Relaxed structures: amorphous SiO2/HfO2 with an oxide layer of 50% Nd and 50% Ta

Each slab has the added oxide between SiO2 below and HfO2 above. Learned potentials melted, quenched and relaxed it. DFT then relaxed only its middle, for up to 12 steps.

A slab (Hf24Nd4O112Si24Ta4), relaxed in r2SCAN:
168
Lattice="10.5 0 0 0 10.5 0 0 0 30" pbc="T T F"
O 3.003 5.303 5.45
O 2.218 7.992 5.484
O 0.328 6.162 5.683
O 0.389 10.054 5.72
O 3.007 0.001 6.013
O 3.948 2.685 6.004
Si 1.937 6.441 5.988
O 8.006 0.011 6.141
O 5.602 4.932 6.23
O 9.13 8.247 6.209
Si 1.809 9.397 6.245
Si 4.059 4.326 6.296
O 8.254 5.712 6.448
Si 9.46 9.825 6.504
Si 9.542 6.713 6.561
Si 3.913 1.186 6.723
O 5.473 0.71 6.878
Si 6.841 5.403 7.228
Si 6.946 0.243 7.384
O 2.064 6.485 7.613
O 3.537 4.511 7.777
O 1.465 8.93 7.808
O 9.767 10.467 7.994
O 6.519 6.773 8.051
O 10.076 6.903 8.088
O 3.166 1.264 8.168
O 7.665 1.368 8.336
O 7.048 4.171 8.283
O 6.835 9.361 8.255
Si 1.074 7.456 8.449
Si 9.141 1.09 9.01
Si 6.793 7.977 9.11
O 10.055 2.446 9.246
Si 3.406 4.157 9.309
O 2.105 3.204 9.534
O 4.845 3.513 9.502
Si 3.196 0.756 9.728
Si 6.403 3.744 9.729
O 3.824 9.761 9.691
O 1.167 7.44 10.04
O 8.141 7.737 9.96
Si 0.599 3.323 10.145
O 5.559 7.944 10.145
O 0.367 4.91 10.327
O 3.299 5.347 10.387
O 8.978 0.417 10.456
O 6.747 2.359 10.545
O 1.847 0.689 10.647
O 4.168 1.572 10.729
O 6.663 4.961 10.744
Si 4.81 9.176 10.831
Si 0.694 6.311 11.113
O 5.927 10.31 11.286
Si 5.65 1.458 11.358
Si 8.443 7.537 11.548
O 0.55 2.695 11.646
O 9.785 6.664 11.803
Si 3.265 5.394 12.023
Si 9.114 10.486 11.997
Si 1.263 1.274 12.059
O 3.97 8.666 12.105
O 1.903 6.337 12.227
O 8.783 8.95 12.181
Si 6.405 5.488 12.261
O 7.161 6.923 12.293
O 0.117 0.246 12.516
O 4.791 5.708 12.503
O 2.779 4.065 12.782
O 5.631 1.786 12.919
O 8.108 0.785 12.964
O 7.148 4.529 13.324
O 2.054 1.712 13.411
Si 3.718 8.907 13.679
O 10.19 4.282 13.878
Ta 6.538 0.342 13.977
O 2.152 9.431 13.954
Ta 1.414 3.604 14.121
O 4.511 10.256 14.142
O 6.795 9.094 14.303
O 3.787 7.544 14.51
Ta 8.437 4.772 14.829
O 9.799 9.343 15.002
O 7.956 6.484 15.081
Ta 0.978 8.861 15.324
O 2.246 4.766 15.353
O 7.211 1.188 15.512
Nd 3.113 1.061 15.659
O 1.043 2.453 15.659
O 4.358 2.828 16.133
O 7.409 3.704 16.056
O 1.388 7.253 16.12
Hf 3.272 6.46 16.194
Nd 9.515 0.873 16.375
O 9.57 4.815 16.396
Nd 6.806 7.993 16.361
O 1.343 10.117 16.695
O 4.977 0.243 16.822
Hf 6.039 2.273 16.846
O 4.704 7.415 17.02
O 8.19 9.674 17.187
Nd 1.002 4.224 17.529
O 9.555 2.689 17.945
Hf 8.252 4.47 18.08
O 2.686 5.87 18.095
O 7.24 6.276 18.146
O 6.416 3.536 18.369
O 2.955 0.958 18.462
O 6.523 1.032 18.636
O 10.012 0.312 18.709
Hf 4.725 10.216 18.725
O 9.964 5.399 18.77
Hf 1.429 9.989 18.913
O 6.199 8.859 19.085
Hf 8.021 9.947 19.111
O 3.246 8.884 19.212
O 0.826 8.156 19.283
O 1.252 3.053 19.626
Hf 2.92 6.926 19.793
Hf 9.914 2.089 19.935
Hf 6.677 7.015 19.929
O 8.304 3.326 20.038
O 8.516 8.268 19.966
Hf 6.426 2.435 20.138
Hf 10.021 6.83 20.098
Hf 3.001 2.155 20.17
O 4.58 3.274 20.182
O 4.771 6.35 20.377
O 4.718 0.713 20.521
O 1.329 0.607 20.574
O 8.259 0.819 20.594
O 8.187 5.883 20.631
O 1.349 5.974 20.619
O 3.01 1.922 22.216
O 6.507 1.923 22.213
O 10.008 1.924 22.213
O 3.01 7.17 22.2
O 6.514 7.173 22.199
O 10.017 7.17 22.197
O 3.014 4.641 22.399
O 6.512 4.644 22.392
O 10.012 4.643 22.397
O 3.012 9.895 22.404
O 6.511 9.897 22.407
O 10.013 9.897 22.401
Hf 1.262 0.511 22.695
Hf 4.761 0.512 22.7
Hf 8.263 0.512 22.697
Hf 1.264 5.758 22.68
Hf 4.762 5.76 22.678
Hf 8.263 5.761 22.678
Hf 3.012 3.176 23.798
Hf 6.511 3.179 23.793
Hf 10.01 3.177 23.795
Hf 3.012 8.419 23.788
Hf 6.513 8.421 23.789
Hf 10.014 8.42 23.785
O 1.258 1.877 24.17
O 4.763 1.88 24.173
O 8.26 1.882 24.169
O 1.262 4.32 24.213
O 4.763 4.325 24.214
O 8.259 4.326 24.212
O 1.262 7.122 24.155
O 4.766 7.127 24.151
O 8.265 7.128 24.151
O 1.262 9.564 24.217
O 4.759 9.568 24.222
O 8.265 9.569 24.218

A slab (Hf24Nd4O112Si24Ta4), relaxed in r2SCAN:
168
Lattice="10.5 0 0 0 10.5 0 0 0 29" pbc="T T F"
O 7.656 1.917 5.135
O 2.867 2.865 5.099
O 5.545 3.432 5.066
O 0.218 3.483 5.061
O 0.972 0.906 5.198
O 0.403 8.743 5.255
O 8.999 10.304 5.254
O 10.279 6.094 5.372
O 8.203 4.44 5.471
Si 1.363 2.436 5.588
Si 7.058 3.302 5.683
Si 9.795 4.607 5.822
O 2.228 7.192 5.784
Si 0.024 10.211 5.776
Si 4.264 2.882 5.946
Si 7.805 0.562 6
Si 0.621 7.326 5.995
O 6.435 10.212 5.995
O 4.045 9.175 6.245
O 4.459 1.349 6.474
Si 3.308 7.849 6.793
Si 5.028 10.358 6.778
O 4.31 6.599 7.083
O 1.403 2.57 7.21
O 4.238 3.925 7.203
O 6.815 3.069 7.254
O 10.083 4.404 7.433
O 0.079 10.281 7.413
O 8.265 0.832 7.545
O 2.075 5.135 7.615
O 0.199 7.421 7.579
Si 3.682 5.298 7.837
Si 1.043 3.939 8.009
O 2.537 8.238 8.182
O 5.268 10.115 8.357
Si 9.358 0.05 8.466
Si 6.858 3.482 8.816
O 8.459 9.237 8.806
Si 1.141 7.712 8.862
O 6.667 5.078 8.964
O 4.213 5.661 9.347
O 8.27 3.2 9.548
O 6.474 7.527 9.458
O 5.703 2.71 9.64
O 1.159 3.564 9.559
O 9.921 0.892 9.69
Si 5.74 6.092 9.806
O 1.227 6.376 9.801
O 0.481 8.771 9.906
Si 4.979 9.938 9.934
Si 7.51 8.659 9.968
O 4.222 0.754 10.442
O 4.177 8.672 10.568
O 6.525 9.853 10.595
Si 4.747 2.233 10.854
O 3.472 3.235 10.932
O 9.627 5.067 10.886
Si 1.874 3.31 11.007
Si 8.718 3.715 11.023
O 8.596 8.223 11.078
Si 10.359 1.174 11.221
Si 0.523 5.835 11.162
Si 10.154 8.625 11.329
O 1.332 1.83 11.449
O 5.747 5.992 11.42
O 9.408 2.405 11.698
O 1.454 4.669 11.847
O 7.479 4.139 11.936
O 10.323 10.168 11.905
O 0.26 7.236 12.05
O 5.455 2.104 12.29
Ta 4.043 8.323 12.502
Si 6.595 5.293 12.668
O 3.367 9.901 13.117
Nd 6.709 0.153 13.235
O 2.931 7.058 13.19
O 5.744 8.324 13.196
O 7.544 6.349 13.432
O 8.451 9.051 13.604
O 5.566 4.632 13.688
O 8.661 0.982 13.886
O 2.885 2.218 13.976
Hf 4.687 2.845 14.182
O 0.832 9.313 14.478
Hf 2.189 0.417 14.56
Ta 7.481 7.799 14.745
O 5.551 1.23 14.885
Nd 1.307 6.959 14.856
Ta 9.581 10.248 14.921
O 0.434 1.212 15.19
O 6.439 9.252 15.439
O 1.431 4.691 15.55
O 8.022 3.81 15.744
O 9.181 8.099 15.67
O 4.593 3.792 16.002
O 3.26 10.395 16.058
O 7.123 6.559 16.208
Nd 10.166 3.33 16.275
O 2.893 6.764 16.372
O 8.682 0.306 16.484
Hf 6.498 4.655 16.538
Hf 5.153 10.468 16.54
Hf 2.891 4.535 16.933
O 5.402 1.495 17.694
O 10.313 5.593 17.81
O 4.941 5.702 17.809
O 1.97 3.037 17.867
O 4.872 8.904 17.925
O 10.157 1.854 18.012
Nd 8.849 7.376 17.984
O 10.208 9.32 18.106
Hf 3.636 7.266 18.154
Ta 8.93 0.38 18.423
O 7.069 4.349 18.404
O 7.546 9.512 18.545
O 2.626 5.419 18.744
O 2.011 7.772 19.097
O 7.769 1.604 19.272
Hf 1.04 2.106 19.423
O 2.065 0.391 19.48
Hf 5.89 1.993 19.536
Hf 0.793 5.683 19.527
O 7.161 7.116 19.512
Hf 5.95 5.495 19.591
Hf 6.027 8.875 19.643
Hf 0.958 9.293 19.68
O 5.169 0.225 20.139
O 10.01 0.359 20.125
O 4.983 3.737 20.119
O 0.111 3.843 20.089
O 4.698 7.26 20.057
O 10.153 7.313 20.091
O 0.873 2.047 21.754
O 6.122 2.046 21.752
O 0.875 5.548 21.755
O 6.125 5.548 21.755
O 0.874 9.046 21.754
O 6.124 9.046 21.755
O 3.595 2.045 21.949
O 8.846 2.044 21.948
O 3.595 5.543 21.949
O 8.846 5.544 21.95
O 3.596 9.042 21.95
O 8.845 9.044 21.95
Hf 4.709 0.294 22.237
Hf 9.959 0.294 22.236
Hf 4.709 3.793 22.237
Hf 9.961 3.793 22.238
Hf 4.71 7.293 22.239
Hf 9.96 7.295 22.238
Hf 2.124 2.042 23.338
Hf 7.373 2.042 23.338
Hf 2.124 5.542 23.34
Hf 7.374 5.542 23.339
Hf 2.124 9.041 23.339
Hf 7.374 9.042 23.338
O 0.828 0.296 23.711
O 6.077 0.297 23.71
O 0.827 3.796 23.712
O 6.078 3.796 23.71
O 0.827 7.298 23.714
O 6.077 7.296 23.713
O 3.269 0.292 23.76
O 8.519 0.292 23.76
O 3.27 3.792 23.763
O 8.52 3.792 23.762
O 3.268 7.29 23.762
O 8.518 7.292 23.762

A slab (Hf24Nd4O112Si24Ta4), relaxed in r2SCAN:
168
Lattice="10.5 0 0 0 10.5 0 0 0 29" pbc="T T F"
O 1.528 5.65 5.003
O 10.086 7.745 5.102
O 4.692 8.739 5.144
O 2.357 2.89 5.204
O 7.409 8.107 5.191
O 2.846 0.21 5.252
O 0.362 1.265 5.278
O 3.949 4.829 5.628
O 2.122 8.178 5.623
Si 0.961 7.053 5.684
O 8.904 10.155 5.672
Si 1.901 1.433 5.766
Si 2.369 4.428 5.758
Si 8.849 8.543 5.824
O 8.444 2.309 5.904
O 6.804 4.389 5.917
Si 3.306 9.261 5.85
Si 5.981 8.136 5.954
Si 9.491 1.085 6.124
Si 5.364 5.053 6.398
O 5.612 6.641 6.438
Si 8.04 3.655 6.727
O 9.398 4.539 6.979
O 1.598 4.3 7.213
O 0.579 6.617 7.202
O 6.166 9.104 7.262
O 1.927 1.31 7.399
O 8.875 8.168 7.398
O 3.611 9.394 7.45
O 9.86 1.13 7.711
Si 0.256 5.11 7.717
O 5.057 4.369 7.829
O 7.438 3.297 8.204
Si 4.966 9.235 8.341
Si 0.757 1.27 8.515
Si 6.167 3.976 8.948
Si 8.749 8.595 8.93
O 10.468 5.229 9.29
O 8.409 10.154 9.287
O 5.354 10.466 9.318
O 4.728 7.96 9.373
O 0.73 2.535 9.512
O 6.841 5.304 9.53
O 0.967 10.487 9.467
O 7.596 7.758 9.647
O 10.175 8.249 9.646
O 5.447 3.105 10.057
Si 7.35 6.427 10.523
Si 0.371 9.43 10.503
Si 8.501 0.375 10.747
O 9.08 1.87 10.791
Si 5.472 0.075 10.937
Si 10.243 5.43 10.873
Si 0.109 2.457 11.033
Si 4.819 7.727 11.001
O 8.758 6.001 11.211
O 7.041 0.276 11.445
O 1.577 8.911 11.41
O 4.507 1.214 11.464
Si 4.738 2.833 11.507
O 0.915 6.335 11.518
O 6.076 6.8 11.454
O 9.688 9.999 11.52
O 10.457 3.991 11.596
O 3.453 7.087 11.605
O 5.019 9.198 11.649
O 3.403 3.624 11.82
Si 1.944 7.454 12.016
O 1.012 1.711 12.099
O 5.944 3.048 12.58
Nd 2.013 3.269 13.53
O 1.694 7.753 13.591
O 3.784 1.892 14.118
O 7.628 4.86 14.105
O 9.087 8.477 14.206
Ta 6.256 3.708 14.317
O 4.889 5.004 14.266
O 5.754 7.831 14.295
Nd 0.389 9.87 14.282
Nd 7.207 9.789 14.529
O 0.216 1.923 14.604
O 7.675 1.888 14.652
O 0.202 5.885 14.896
Si 1.425 6.883 15.016
O 2.822 6.134 15.246
Ta 4.744 6.738 15.344
Nd 8.497 6.455 15.429
O 2.442 10.473 15.64
Ta 9.265 2.009 15.713
Ta 3.833 1.235 15.811
O 9.29 0.013 15.931
O 5.44 0.154 15.888
O 1.168 8.16 16.018
O 5.686 3.205 16.146
O 8.992 3.821 16.261
O 6.084 6 16.396
O 2.787 2.782 16.471
O 7.429 8.623 16.526
O 4.151 8.209 16.564
Hf 2.385 9.17 17.4
O 10.056 2.005 17.6
Hf 5.817 9.462 17.719
O 3.836 0.225 17.817
O 7.456 0.38 17.836
Hf 5.898 4.4 17.756
O 3.985 5.45 17.801
Hf 8.983 9.457 17.831
O 7.888 5.501 17.874
Hf 2.578 3.972 18.043
O 0.652 4.892 18.05
O 0.588 10.034 17.985
Hf 9.269 3.897 18.302
O 7.277 3.151 18.615
O 9.643 7.596 18.585
O 4.457 3.115 18.724
O 2.14 7.624 18.759
O 7.315 8.571 18.974
O 4.728 8.417 19.061
Hf 0.475 1.149 19.342
O 2.027 2.488 19.254
Hf 0.625 6.429 19.383
Hf 3.986 6.693 19.421
Hf 7.75 6.721 19.429
Hf 3.856 1.343 19.505
Hf 7.652 1.426 19.51
O 5.876 5.693 19.723
O 9.223 10.475 19.808
O 5.755 0.499 19.85
O 9.433 2.56 19.87
O 2.27 0.088 19.99
O 2.372 5.329 19.954
O 9.343 5.384 19.971
O 0.548 1.299 21.575
O 4.049 1.298 21.577
O 7.552 1.3 21.576
O 0.551 6.547 21.574
O 4.05 6.548 21.572
O 7.55 6.55 21.574
O 0.554 4.021 21.771
O 4.052 4.021 21.771
O 7.552 4.023 21.77
O 0.556 9.273 21.772
O 4.053 9.271 21.772
O 7.552 9.273 21.771
Hf 2.303 5.136 22.059
Hf 5.802 5.136 22.058
Hf 9.303 5.136 22.057
Hf 2.305 10.386 22.062
Hf 5.802 10.387 22.061
Hf 9.304 10.386 22.059
Hf 0.553 2.55 23.16
Hf 4.053 2.551 23.161
Hf 7.553 2.551 23.159
Hf 0.554 7.8 23.159
Hf 4.052 7.798 23.159
Hf 7.551 7.8 23.159
O 2.3 1.258 23.531
O 5.802 1.258 23.531
O 9.303 1.254 23.532
O 2.304 6.507 23.528
O 5.801 6.507 23.529
O 9.301 6.504 23.529
O 2.303 3.699 23.588
O 5.803 3.698 23.586
O 9.303 3.696 23.582
O 2.303 8.948 23.59
O 5.802 8.947 23.587
O 9.303 8.944 23.582

A slab (Hf24Nd4O112Si24Ta4), relaxed in r2SCAN:
168
Lattice="10.5 0 0 0 10.5 0 0 0 30" pbc="T T F"
O 2.196 9.582 5.424
O 3.457 1.497 5.564
O 4.907 9.695 5.583
O 2.229 6.995 5.709
O 3.56 4.339 5.807
O 10.252 8.343 5.94
Si 3.481 10.419 5.995
Si 1.383 8.343 6.143
O 7.583 8.795 6.194
Si 3.714 2.834 6.494
Si 2.72 5.62 6.473
O 10.402 2.577 6.704
Si 6.082 9.27 6.659
O 9.355 0.16 6.78
O 1.267 4.969 6.794
Si 9.071 9.065 6.851
O 5.261 2.635 7.014
O 6.335 0.138 7.475
Si 0.986 3.529 7.468
O 5.471 8.047 7.523
Si 9.438 1.567 7.56
O 2.467 2.821 7.59
O 3.37 10.364 7.635
O 7.912 2.169 7.713
O 3.667 6.087 7.72
O 1.453 8.596 7.749
Si 6.341 1.71 7.83
O 9.073 8.654 8.439
Si 4.519 7.212 8.532
Si 2.511 9.425 8.653
O 0.241 3.894 8.841
O 10.253 1.353 8.954
O 9.43 6.233 9.18
O 3.45 8.221 9.243
O 6.002 1.744 9.427
O 5.497 6.515 9.627
Si 9.223 7.699 9.685
Si 0.046 5.177 9.921
O 1.699 10.069 9.893
O 1.507 5.775 10.233
Si 9.797 1.589 10.497
O 7.852 7.827 10.505
O 10.447 8.137 10.647
O 8.321 2.206 10.669
Si 6.707 2.25 10.784
Si 6.395 7.259 10.759
O 6.185 3.77 10.969
Si 0.559 9.581 10.965
O 9.807 0.086 11.105
O 5.562 8.616 11.058
O 0.42 2.403 11.317
O 9.801 4.923 11.36
O 6.622 6.181 11.964
O 6.266 1.371 12.08
Nd 2.516 5.987 12.237
O 3.708 10.222 12.185
Si 5.998 4.681 12.282
Si 4.773 9.024 12.38
O 1.251 9.462 12.411
Si 0.984 2.712 12.799
O 4.503 4.795 12.842
O 1.837 4.017 13.01
O 4.236 7.705 13.107
Si 2.374 10.383 13.113
O 1.908 1.413 13.208
Nd 8.897 5.23 13.394
O 5.914 9.64 13.43
O 6.901 4.084 13.478
Si 6.122 0.783 13.569
O 10.117 2.91 13.806
O 1.639 7.06 14.05
O 4.856 1.319 14.421
O 7.476 0.975 14.461
O 2.667 9.628 14.543
O 7.49 6.81 14.849
Nd 4.762 3.638 14.924
Si 2.036 8.143 15.126
Nd 5.484 7.918 15.17
O 0.436 1.069 15.373
Si 10.247 2.579 15.412
O 9.076 4.878 15.672
O 0.702 8.574 15.985
O 0.871 3.497 16.081
O 3.136 4.953 16.227
O 3.238 2.296 16.311
O 6.2 4.689 16.287
O 3.17 7.801 16.281
O 6.02 10 16.297
Ta 7.491 0.816 16.375
O 8.968 2.325 16.41
Ta 7.65 5.769 16.445
Hf 4.194 0.541 16.663
O 6.016 2.068 16.711
O 8.974 10.081 16.675
Ta 0.398 10.326 16.755
Ta 2.389 3.697 17.222
O 6.245 7.209 17.163
O 2.383 10.22 17.202
O 0.376 1.214 18.179
O 8.481 6.288 18.225
Hf 2.504 8.268 18.314
O 7.707 1.227 18.4
O 4.367 1.331 18.449
O 4.363 9.347 18.423
O 4.144 3.906 18.546
O 7.725 3.8 18.592
O 0.778 3.882 18.585
O 0.515 9.234 18.555
Hf 9.468 2.625 18.736
Hf 5.928 2.641 18.789
O 1.025 6.818 18.901
Hf 5.825 7.983 18.903
O 7.732 8.884 18.872
O 3.857 6.914 19.088
Hf 9.552 7.853 19.101
Hf 7.704 0.017 20.121
Hf 0.785 0.204 20.094
Hf 4.124 0.171 20.109
Hf 0.679 5.229 20.098
Hf 4.323 5.219 20.067
Hf 7.821 5.238 20.057
O 6.173 6.414 20.089
O 2.424 1.246 20.309
O 6.008 1.276 20.298
O 9.452 1.293 20.267
O 2.474 9.193 20.34
O 9.514 3.938 20.475
O 5.986 3.964 20.511
O 9.45 6.49 20.535
O 2.493 4.551 20.613
O 5.901 9.27 20.596
O 9.523 9.254 20.614
O 0.734 5.166 22.23
O 4.233 5.165 22.232
O 7.735 5.167 22.23
O 0.733 10.414 22.212
O 4.23 10.413 22.212
O 7.732 10.414 22.214
O 0.735 2.643 22.421
O 4.238 2.64 22.42
O 7.737 2.642 22.422
O 0.734 7.888 22.413
O 4.235 7.888 22.415
O 7.734 7.888 22.414
Hf 2.487 3.757 22.717
Hf 5.986 3.757 22.717
Hf 9.485 3.758 22.716
Hf 2.485 9.005 22.697
Hf 5.985 9.005 22.697
Hf 9.485 9.004 22.697
Hf 0.736 1.168 23.8
Hf 4.236 1.166 23.8
Hf 7.736 1.168 23.801
Hf 0.734 6.424 23.81
Hf 4.234 6.425 23.811
Hf 7.734 6.425 23.811
O 2.486 2.318 24.236
O 5.988 2.317 24.239
O 9.486 2.317 24.238
O 2.482 5.132 24.185
O 5.984 5.133 24.185
O 9.483 5.132 24.186
O 2.483 7.574 24.23
O 5.984 7.575 24.232
O 9.484 7.574 24.232
O 2.486 10.38 24.165
O 5.983 10.379 24.164
O 9.488 10.377 24.165

A slab (Hf24Nd4O112Si24Ta4), relaxed in r2SCAN:
168
Lattice="10.5 0 0 0 10.5 0 0 0 30" pbc="T T F"
O 2.8 1.732 5.372
O 3.78 4.45 5.465
O 2.109 9.531 5.604
O 5.702 6.305 5.72
O 2.849 6.98 5.797
Si 4.111 5.93 6.116
Si 3.501 2.99 6.154
O 8.087 7.658 6.19
Si 2.239 0.499 6.302
Si 1.842 8.138 6.446
O 0.204 7.961 6.502
O 4.866 2.257 6.644
O 8.111 5.045 6.593
Si 7.133 6.383 6.592
O 0.777 1.049 6.729
O 9.102 10.183 6.707
O 8.94 2.442 7.017
Si 9.228 8.556 6.96
Si 9.775 1.052 7.317
O 2.535 3.349 7.419
O 3.264 0.193 7.584
Si 8.142 3.76 7.618
O 4.159 5.885 7.74
O 6.579 3.515 7.896
O 2.259 8.384 8.015
Si 5.511 2.351 8.118
O 6.653 6.576 8.134
O 4.837 8.443 8.148
Si 3.508 9.333 8.478
Si 5.133 6.892 8.583
O 8.918 8.432 8.55
O 6.283 1.079 8.764
O 9.939 0.973 8.936
Si 2.794 3.078 8.988
O 8.663 4.085 9.129
O 4.367 2.756 9.187
O 1.896 1.799 9.546
O 2.277 4.35 9.817
Si 10.041 8.629 9.861
O 0.75 9.763 9.873
Si 0.631 0.888 9.996
O 3.514 9.692 10.034
O 5.053 6.437 10.144
O 0.388 7.298 10.304
Si 6.519 0.983 10.372
Si 8.137 3.626 10.585
O 6.854 9.941 10.599
O 7.707 2.057 10.68
O 6.894 4.591 10.997
O 7.326 7.294 10.991
Si 6.25 6.096 11.218
O 9.167 9.099 11.166
O 5.337 1.446 11.335
Si 2.421 4.404 11.43
O 0.082 1.374 11.464
Si 7.585 8.806 11.48
O 9.299 3.731 11.687
Si 1.254 7.221 11.715
Si 3.315 9.604 11.662
O 3.703 3.463 11.79
O 2.35 5.99 11.774
O 2.026 8.629 11.981
O 3.053 0.675 12.168
O 1.264 3.65 12.244
Si 4.133 1.923 12.317
O 4.599 8.964 12.335
Si 10.438 2.775 12.357
O 5.828 6.045 12.756
O 0.174 6.932 12.878
O 7.369 9.061 13.05
Nd 8.967 0.199 13.746
O 4.68 2.275 13.769
O 10.086 2.294 13.84
Nd 6.165 3.966 14.003
Nd 5.392 7.997 14.104
O 8.424 5.211 14.179
O 7.373 1.74 14.426
Ta 9.825 6.32 14.518
O 0.924 5.08 14.627
O 4.197 5.827 14.704
O 9.497 8.254 14.843
O 3.258 9.048 15.097
Ta 2.611 5.343 15.458
O 5.75 9.879 15.641
O 8.359 10.223 15.906
Hf 6.77 1.121 16.193
O 3.004 3.679 16.197
Si 8.705 8.671 16.233
O 5.856 3.316 16.288
Nd 9.999 3.438 16.26
O 9.752 6.009 16.406
O 7.488 7.615 16.473
O 2.12 6.677 16.615
Ta 4.08 9.636 16.55
O 0.891 1.724 16.726
O 4.581 1.157 16.913
O 8.321 2.108 17.114
O 4.649 7.989 17.248
Ta 4.36 2.935 17.365
O 9.603 8.386 17.547
Hf 8.455 6.6 18.047
O 0.677 4.451 18.093
O 2.857 10.083 18.113
O 8.633 4.542 18.326
O 6.905 0.268 18.378
Hf 1.35 1.089 18.439
O 3.449 5.118 18.363
O 6.517 5.92 18.501
Hf 1.466 6.212 18.469
O 10.109 10.483 18.563
Hf 4.725 6.715 18.775
Hf 8.625 1.352 18.931
O 2.884 2.444 18.861
O 5.274 3.242 19.03
O 10.325 6.929 19.349
O 2.751 7.495 19.429
O 0.002 2.293 19.463
O 7.986 8.132 19.527
Hf 10.014 4.177 19.849
Hf 9.835 8.938 19.765
Hf 6.867 4.362 19.886
O 5.134 8.181 20.01
Hf 3.262 9.354 20.041
Hf 6.59 9.581 19.991
Hf 3.328 3.99 20.057
O 8.106 2.822 20.152
O 1.538 5.001 20.401
O 1.476 10.257 20.41
O 4.842 0.118 20.492
O 4.912 5.285 20.515
O 8.442 10.445 20.523
O 8.432 5.441 20.584
O 3.174 4.063 22.134
O 6.674 4.062 22.136
O 10.174 4.064 22.138
O 3.175 9.311 22.135
O 6.674 9.312 22.136
O 10.173 9.313 22.134
O 3.175 1.339 22.33
O 6.675 1.34 22.332
O 10.174 1.34 22.331
O 3.175 6.59 22.332
O 6.676 6.589 22.332
O 10.176 6.591 22.328
Hf 1.423 0.227 22.617
Hf 4.925 0.226 22.619
Hf 8.423 0.228 22.619
Hf 1.424 5.477 22.62
Hf 4.924 5.477 22.62
Hf 8.425 5.477 22.619
Hf 3.175 2.813 23.718
Hf 6.674 2.814 23.72
Hf 10.175 2.813 23.72
Hf 3.175 8.063 23.719
Hf 6.676 8.062 23.719
Hf 10.175 8.062 23.718
O 1.424 1.666 24.142
O 4.924 1.667 24.144
O 8.425 1.668 24.144
O 1.427 4.107 24.092
O 4.92 4.107 24.093
O 8.421 4.109 24.094
O 1.423 6.917 24.144
O 4.925 6.917 24.144
O 8.427 6.916 24.144
O 1.423 9.357 24.09
O 4.924 9.357 24.092
O 8.423 9.357 24.092
